Relaxed structures from a DFT study of these cases:
- the reaction Zr* + F* + HI(g) → ZrI* + HF(g) at a top Zr atom (originally bonded to 6 F) on β-ZrF4(-111)
- the reaction ZrI* + 3 F* → Zr vacancy + ZrF3I(g) at a top Zr atom (originally bonded to 6 F) on β-ZrF4(-111)
- the reaction Zr* + 4 F* → Zr vacancy + ZrF4(g) at a top Zr atom (originally bonded to 6 F) on β-ZrF4(-111)
- the reaction Zr* + 4 F* + HI(g) → Zr vacancy + ZrF3I(g) + HF(g) at a top Zr atom (originally bonded to 6 F) on β-ZrF4(-111)
- the etch reaction ZrF4(s) + HI(g) → ZrF3I(g) + HF(g) of bulk ZrF4 (C2/c)
- the reaction Zr* + F* + SiI4(g) → ZrI* + SiFI3(g) at a top Zr atom (originally bonded to 6 F) on β-ZrF4(-111)
- the reaction Zr* + 4 F* + SiI4(g) → Zr vacancy + ZrF3I(g) + SiFI3(g) at a top Zr atom (originally bonded to 6 F) on β-ZrF4(-111)
- a top Zr atom (originally bonded to 6 F) carrying 1 I (the surface has 1 F fewer) on β-ZrF4(-111)

They can include metastable forms and reference structures, such as a clean host or a free molecule. Learned potentials proposed many of the starting structures, and made any amorphous part.

A slab (F107IZr27), relaxed in r2SCAN+rVV10 with the first 40 atoms held:
135
Lattice="12.5928 0 0 -5.6259 14.2797 0 0 0 30" pbc="T T F"
F 6.562 5.092 6
F 6.148 13.282 6.018
F -0.37 8.184 6.238
F 1.135 10.67 6.421
F 6.27 8.835 6.526
F -0.159 4.394 6.559
F 0.443 13.901 6.705
F 3.51 0.959 6.776
F 0.489 1.557 6.794
F 4.364 11.042 6.801
F -3.847 11.376 6.829
F 8.179 2.036 6.931
F 2.119 6.652 6.933
F -2.265 6.295 7.135
F 5.268 2.695 7.272
Zr 12.093 0.12 7.498
Zr 0.02 9.569 7.461
F -1.667 10.677 7.642
F 10.385 1.208 7.726
Zr 5.885 4.556 7.659
F 4.163 5.598 7.713
Zr 5.387 9.849 7.846
Zr 4.942 0.502 7.925
Zr -1.109 5.087 8.024
F 9.955 3.728 8.215
F 3.912 8.376 8.154
F -2.123 13.208 8.306
F -4.617 13.315 8.34
F 6.993 10.913 8.529
F 7.528 3.866 8.616
F 1.436 8.527 8.563
Zr -3.421 11.593 8.655
F 5.202 13.104 8.728
Zr 8.681 2.07 8.759
F 0.542 6.084 8.799
Zr 2.582 6.747 8.757
F -1.248 8.412 8.835
F 6.688 1.378 8.873
F 6.454 6.139 8.859
F 0.396 10.797 9.154
F 6.278 8.593 9.333
F -0.285 3.621 9.378
F -3.406 9.603 9.398
F 8.81 0.095 9.461
F -0.169 0.954 9.476
F 4.397 10.833 9.533
F 0.052 13.416 9.465
F 4.039 1.564 9.569
F 5.017 3.987 9.57
F 2.645 4.788 9.673
F -1.962 6.071 9.757
F 4.332 6.815 10.072
F 8.293 7.265 10.133
F 10.354 2.155 10.177
F -1.765 11.545 10.172
F 2.146 12.142 10.178
F 1.725 2.502 10.382
Zr -2.417 7.991 10.415
Zr 4.073 12.692 10.381
F -4.275 12.041 10.611
Zr 6.247 7.141 10.719
F 7.937 2.64 10.807
Zr 3.617 3.17 10.765
F 1.87 7.26 10.809
Zr 0.132 11.92 10.833
Zr -0.32 2.31 10.964
F -0.483 7.876 11.144
F 5.954 12.767 11.114
F 6.802 5.166 11.226
F 0.792 9.946 11.436
F 5.642 8.986 11.598
F 5.59 2.811 11.654
F -0.844 4.258 11.726
F -2.521 9.366 11.827
F -0.493 13.797 11.848
F 0.29 0.48 11.872
F 3.735 14.074 11.893
F 4.011 11.326 11.988
F 9.233 4.306 12.13
F 3.517 4.63 12.136
F -2.544 6.711 12.132
F 3.458 1.715 12.195
F 3.118 8.944 12.19
F -3.107 13.623 12.31
F 5.051 6.669 12.421
F 7.464 7.401 12.405
F 10.867 1.944 12.521
Zr 7.286 3.627 12.488
Zr 1.073 8.191 12.488
F -1.004 11.432 12.528
F 1.443 12.139 12.489
Zr 7.555 12.766 12.514
F 0.91 2.774 12.661
F 6.293 11.14 13.109
F -3.758 11.179 13.08
F -0.125 6.524 13.194
Zr -1.762 5.157 13.327
Zr 4.729 9.732 13.264
F 8.16 2.011 13.412
F 2.33 6.721 13.388
Zr 4.1 0.047 13.524
F -0.716 8.903 13.554
F 5.579 13.561 13.584
F 5.544 4.235 13.657
F 7.787 5.188 13.836
Zr 9.906 0.72 13.873
F 1.593 9.682 13.935
Zr 4.065 5.739 14.036
Zr -2.105 10.398 14.002
F 9.117 8.757 14.101
F 5.097 1.516 14.233
F 6.463 8.9 14.224
F -4.715 13.253 14.317
F 2.892 13.496 14.274
F 10.109 3.709 14.39
F 2.728 4.018 14.383
F -0.092 4.356 14.424
F 4.102 8.18 14.352
F 0.261 13.393 14.358
F 2.473 1.152 14.504
Zr 7.788 7.241 14.505
F 3.646 10.969 14.486
F -2.132 12.646 14.477
F 9.799 6.377 14.637
Zr 1.593 11.784 14.552
F -0.485 1.566 14.659
Zr 1.141 2.704 14.754
F 5.9 6.44 14.842
F -0.24 10.979 14.952
F 9.691 1.112 15.69
F 3.581 5.922 15.839
F -2.588 10.374 15.818
F 7.902 7.468 16.359
F 1.906 11.964 16.392
I 1.238 2.997 17.443

A slab (F107IZr27), relaxed in r2SCAN+rVV10 with the first 40 atoms held:
135
Lattice="12.5928 0 0 -5.6259 14.2797 0 0 0 30" pbc="T T F"
F 6.562 5.092 6
F 6.148 13.282 6.018
F -0.37 8.184 6.238
F 1.135 10.67 6.421
F 6.27 8.835 6.526
F -0.159 4.394 6.559
F 0.443 13.901 6.705
F 3.51 0.959 6.776
F 0.489 1.557 6.794
F 4.364 11.042 6.801
F -3.847 11.376 6.829
F 8.179 2.036 6.931
F 2.119 6.652 6.933
F -2.265 6.295 7.135
F 5.268 2.695 7.272
Zr 12.093 0.12 7.498
Zr 0.02 9.569 7.461
F -1.667 10.677 7.642
F 10.385 1.208 7.726
Zr 5.885 4.556 7.659
F 4.163 5.598 7.713
Zr 5.387 9.849 7.846
Zr 4.942 0.502 7.925
Zr -1.109 5.087 8.024
F 9.955 3.728 8.215
F 3.912 8.376 8.154
F -2.123 13.208 8.306
F -4.617 13.315 8.34
F 6.993 10.913 8.529
F 7.528 3.866 8.616
F 1.436 8.527 8.563
Zr -3.421 11.593 8.655
F 5.202 13.104 8.728
Zr 8.681 2.07 8.759
F 0.542 6.084 8.799
Zr 2.582 6.747 8.757
F -1.248 8.412 8.835
F 6.688 1.378 8.873
F 6.454 6.139 8.859
F 0.396 10.797 9.154
F 6.311 8.6 9.306
F 8.805 0.084 9.445
F -0.35 3.641 9.449
F -3.409 9.6 9.389
F -0.141 1.023 9.457
F 3.987 1.588 9.549
F 4.371 10.827 9.527
F 0.04 13.417 9.475
F 5.029 3.993 9.565
F 2.652 4.785 9.644
F -1.964 6.057 9.759
F 4.342 6.83 10.073
F 8.308 7.246 10.096
F -1.773 11.537 10.172
F 2.13 12.141 10.197
F 10.341 2.101 10.256
Zr -2.419 7.978 10.409
Zr 4.06 12.68 10.37
F 1.682 2.609 10.548
F -4.274 12.057 10.61
F 7.943 2.691 10.749
Zr 6.268 7.161 10.697
Zr 3.635 3.19 10.774
F 1.874 7.258 10.802
Zr 0.117 11.908 10.84
Zr -0.353 2.291 11.033
F -0.491 7.81 11.144
F 5.935 12.724 11.093
F 6.847 5.195 11.195
F 0.744 9.91 11.43
F 5.625 9.012 11.55
F 5.605 2.82 11.632
F 0.259 0.434 11.812
F -0.77 4.23 11.829
F -2.522 9.36 11.802
F -0.485 13.784 11.858
F 3.664 14.071 11.881
F 4.001 11.325 12.001
F 3.602 4.713 12.065
F -2.548 6.685 12.142
F 3.475 1.744 12.216
F 9.295 4.255 12.152
F 3.093 8.953 12.203
F -3.121 13.658 12.341
F 5.124 6.711 12.411
F 7.497 7.465 12.372
Zr 7.298 3.655 12.453
Zr 1.05 8.163 12.484
F -1.028 11.433 12.536
F 1.412 12.052 12.504
Zr 7.532 12.762 12.511
F 10.882 1.891 12.678
F 0.812 2.587 12.862
F 6.285 11.124 13.105
F -3.765 11.188 13.056
F -0.127 6.524 13.245
Zr 4.732 9.717 13.242
F 8.116 1.983 13.251
Zr -1.758 5.162 13.374
F 2.326 6.7 13.358
Zr 4.114 0.047 13.537
F -0.758 8.897 13.534
F 5.543 13.542 13.512
F 5.596 4.277 13.617
F 7.836 5.237 13.78
Zr 9.735 0.623 13.864
Zr 4.114 5.811 14.02
F 1.544 9.603 13.968
Zr -2.13 10.403 14.005
F 9.108 8.779 14.064
F 5.194 1.488 14.179
F 6.449 8.895 14.21
F 2.921 13.253 14.219
F 2.882 4.056 14.262
F 4.121 8.099 14.308
F -4.729 13.242 14.312
F 0.269 13.33 14.375
F 10.091 3.787 14.488
F -0.039 4.362 14.503
Zr 7.81 7.258 14.485
F 3.62 10.832 14.517
F -2.136 12.652 14.488
F 2.586 1.201 14.591
Zr 1.552 11.684 14.573
F 9.825 6.429 14.661
Zr 1.33 2.836 14.87
F 5.948 6.434 14.869
F -0.293 10.923 14.992
F 8.901 1.113 15.494
F 3.589 5.929 15.819
F -2.672 10.396 15.806
I 11.885 1.24 16
F 7.928 7.531 16.333
F 1.892 11.867 16.409
F 1.803 3.342 16.619
